Relaxed crystal structures

Fe5CoGa2 (Pbam), relaxed in PBEsol:
{"group": "Pbam", "cell": {"a": 5.103, "b": 10.207, "c": 3.56}, "sites": [["Fe", "2a", 0, 0, 0], ["Fe", "4g", 0.0128, 0.252, 0], ["Fe", "4h", 0.2401, 0.8742, 0.5], ["Co", "2c", 0, 0.5, 0], ["Ga", "4h", 0.2401, 0.6234, 0.5]]}
